Relaxed structures: BaAgCl6

In BaAgCl6, every Ba atom was replaced by Ca or Sr. Each began in the structure of BaAgCl6, and the atoms and the lattice relaxed within its symmetry.

BaAgCl6 (R-3m), unstable to distortion according to a learned potential, relaxed in LDA (SIESTA):
{"group": "R-3m", "cell": {"a": 9.171, "c": 7.856}, "sites": [["Ag", "3a", 0, 0, 0], ["Ba", "3b", 0, 0, 0.5], ["Cl", "18h", 0.0884, 0.5442, 0.8551]]}

CaAgCl6 (R-3m), unstable to distortion according to a learned potential, relaxed in PBEsol (VASP):
{"group": "R-3m", "cell": {"a": 10.411, "c": 6.845}, "sites": [["Ag", "3a", 0, 0, 0], ["Ca", "3b", 0, 0, 0.5], ["Cl", "18h", 0.1076, 0.2152, 0.2174]]}

CaAgCl6 (R-3m), unstable to distortion according to a learned potential, relaxed in LDA (SIESTA):
{"group": "R-3m", "cell": {"a": 10.154, "c": 6.898}, "sites": [["Ag", "3a", 0, 0, 0], ["Ca", "3b", 0, 0, 0.5], ["Cl", "18h", 0.1093, 0.2185, 0.2176]]}

SrAgCl6 (R-3m), unstable to distortion according to a learned potential, relaxed in PBEsol (VASP):
{"group": "R-3m", "cell": {"a": 9.892, "c": 7.325}, "sites": [["Ag", "3a", 0, 0, 0], ["Cl", "18h", 0.1062, 0.5531, 0.8672], ["Sr", "3b", 0, 0, 0.5]]}

SrAgCl6 (R-3m), unstable to distortion according to a learned potential, relaxed in LDA (SIESTA) (doubtful: it relaxed to a cell whose proportions differ from the given one's by over 8%):
{"group": "R-3m", "cell": {"a": 9.193, "c": 7.665}, "sites": [["Ag", "3a", 0, 0, 0], ["Cl", "18h", 0.093, 0.5465, 0.8616], ["Sr", "3b", 0, 0, 0.5]]}

CaAgCl6 (R-3m), held on the lattice of BaAgCl6, relaxed in r2SCAN (VASP):
{"group": "R-3m", "cell": {"a": 9.567, "c": 7.895}, "sites": [["Ag", "3a", 0, 0, 0], ["Ca", "3b", 0, 0, 0.5], ["Cl", "18h", 0.1097, 0.5549, 0.8754]]}

CaAgCl6 (R-3m), held on the lattice of BaAgCl6, relaxed in PBEsol (VASP):
{"group": "R-3m", "cell": {"a": 9.462, "c": 7.747}, "sites": [["Ag", "3a", 0, 0, 0], ["Ca", "3b", 0, 0, 0.5], ["Cl", "18h", 0.1103, 0.5551, 0.8791]]}

CaAgCl6 (R-3m), held on the lattice of BaAgCl6, relaxed in LDA (SIESTA):
{"group": "R-3m", "cell": {"a": 9.171, "c": 7.856}, "sites": [["Ag", "3a", 0, 0, 0], ["Ca", "3b", 0, 0, 0.5], ["Cl", "18h", 0.1029, 0.5515, 0.8742]]}
